Relaxed structures: Fm-3m YP(100) on Fd-3m YPt2(100)

2 cells of YP(100) on 1 of YPt2(100), with [010] along [011]; the film is strained by −4.8% and −4.8% in the plane and +0.5% along its normal. The learned potential PET-MAD placed the film on the substrate, for up to three pairs of terminations. DFT then relaxed up to 6 Å on each side of the interface, with the rest of the substrate held and the rest of the film rigid, and the same atoms of each slab alone.

The interface (10 P, 14 Pt and 17 Y atoms), relaxed in r2SCAN+rVV10:
41
Lattice="5.3971 0 0 0 5.3971 0 0 0 40.32" pbc="T T F"
Y 2.321 0.007 7.282
Pt 0.07 1.44 8.136
Pt 0.057 3.978 8.13
Y 2.628 2.708 9.184
Pt 3.808 0.01 9.762
Pt 1.11 5.396 10.175
Y 5.338 2.698 11.022
Pt 2.717 1.361 11.885
Pt 2.724 4.074 11.907
Y 0 0 12.854
Pt 1.349 2.699 13.809
Pt 4.048 2.699 13.809
Y 2.718 0.018 14.775
Pt 0 1.386 15.728
Pt 0.03 4.088 15.669
Y 2.686 2.716 16.693
Pt 1.395 0.025 17.543
Pt 4.06 5.366 17.562
Y 5.333 2.72 18.61
Pt 2.673 1.38 19.454
Pt 2.615 4.061 19.491
P 4.085 2.68 21.181
P 1.448 5.37 21.415
Y 4.173 5.379 21.665
Y 1.382 2.67 21.811
P 4.146 5.37 24.448
P 1.432 2.669 24.527
Y 1.451 5.367 24.493
Y 4.13 2.671 24.553
Y 1.442 2.669 27.359
P 4.14 2.669 27.359
P 1.442 5.368 27.359
Y 4.14 5.368 27.359
P 1.441 2.673 30.202
Y 4.141 2.671 30.219
Y 1.443 5.37 30.219
P 4.14 5.372 30.202
Y 1.444 2.672 32.984
Y 4.142 5.37 32.984
P 4.143 2.673 33.121
P 1.444 5.371 33.121

The strained slab of Fm-3m YP(100) alone (10 P and 10 Y atoms), relaxed in r2SCAN+rVV10:
20
Lattice="5.3971 0 0 0 5.3971 0 0 0 25.6" pbc="T T F"
P 4.159 2.666 7.001
P 1.46 5.364 7.009
Y 1.461 2.666 7.143
Y 4.159 5.365 7.143
P 1.46 2.665 9.94
Y 4.159 2.665 9.924
Y 1.46 5.364 9.924
P 4.159 5.364 9.94
Y 1.46 2.665 12.802
P 4.159 2.665 12.802
P 1.46 5.363 12.802
Y 4.159 5.363 12.802
P 1.46 2.668 15.645
P 4.159 5.367 15.645
Y 4.16 2.667 15.662
Y 1.462 5.365 15.662
Y 1.463 2.667 18.427
Y 4.161 5.366 18.427
P 4.162 2.668 18.564
P 1.463 5.367 18.564

The interface (10 P, 14 Pt and 17 Y atoms), relaxed in r2SCAN+rVV10:
41
Lattice="5.3971 0 0 0 5.3971 0 0 0 40.32" pbc="T T F"
Pt 5.396 3.513 7.103
Y 2.7 2.642 7.612
Pt 1.296 0.063 8.497
Pt 4.094 0.061 8.495
Y 0.003 2.597 9.595
Pt 2.698 1.362 10.39
Pt 2.697 4.079 10.395
Y 0 5.351 11.388
Pt 1.349 2.699 12.301
Pt 4.048 2.699 12.301
Y 2.699 0 13.256
Pt 0 1.349 14.21
Pt 0 4.048 14.21
Y 2.73 2.699 15.134
Pt 3.962 5.396 16.054
Pt 1.275 5.393 16.167
Y 0.099 2.692 17.015
Pt 2.712 1.389 17.969
Pt 2.714 4.005 17.968
Y 0.252 5.388 19.021
Pt 4.219 2.696 19.694
P 1.115 5.385 21.714
Y 1.171 2.686 21.777
Y 3.799 5.381 21.935
P 3.882 2.683 21.97
P 1.169 2.685 24.653
Y 3.866 2.684 24.732
Y 1.148 5.383 24.698
P 3.845 5.383 24.696
Y 1.161 2.684 27.559
P 3.86 2.684 27.559
P 1.161 5.383 27.559
Y 3.86 5.383 27.559
P 1.161 2.688 30.402
Y 3.861 2.686 30.42
Y 1.163 5.385 30.42
P 3.86 5.386 30.402
Y 1.163 2.686 33.185
Y 3.862 5.385 33.185
P 3.863 2.687 33.321
P 1.164 5.386 33.321

The interface (10 P, 14 Pt and 17 Y atoms), relaxed in r2SCAN+rVV10:
41
Lattice="5.3971 0 0 0 5.3971 0 0 0 40.32" pbc="T T F"
Pt 0.001 3.992 7.243
Pt 0.001 1.44 7.263
Y 2.698 2.71 7.806
Pt 1.34 0.001 9.063
Pt 4.061 5.395 9.065
Y 0.003 2.704 9.892
Pt 2.7 1.362 10.903
Pt 2.697 4.05 10.915
Y 0.001 0.001 11.854
Pt 1.349 2.699 12.79
Pt 4.048 2.699 12.79
Y 2.699 0 13.744
Pt 0.02 1.342 14.704
Pt 0.02 4.051 14.707
Y 2.749 2.698 15.616
Pt 4.029 0 16.601
Pt 1.396 5.396 16.642
Y 0.052 2.696 17.364
Pt 2.825 1.354 18.671
Pt 2.826 4.037 18.669
Y 5.381 5.395 19.124
P 2.025 2.697 20.514
Y 4.812 2.696 21.499
Y 2.337 5.395 21.536
P 5.019 5.395 21.766
P 4.976 2.696 24.349
P 2.292 5.395 24.381
Y 4.987 5.395 24.501
Y 2.28 2.696 24.574
P 2.287 2.696 27.328
Y 4.986 2.696 27.328
Y 2.287 5.395 27.328
P 4.986 5.395 27.328
P 2.287 0.001 30.171
Y 4.987 0 30.188
Y 2.289 2.698 30.188
P 4.986 2.7 30.171
Y 2.289 0 32.953
Y 4.988 2.699 32.953
P 4.989 0.001 33.09
P 2.29 2.7 33.09
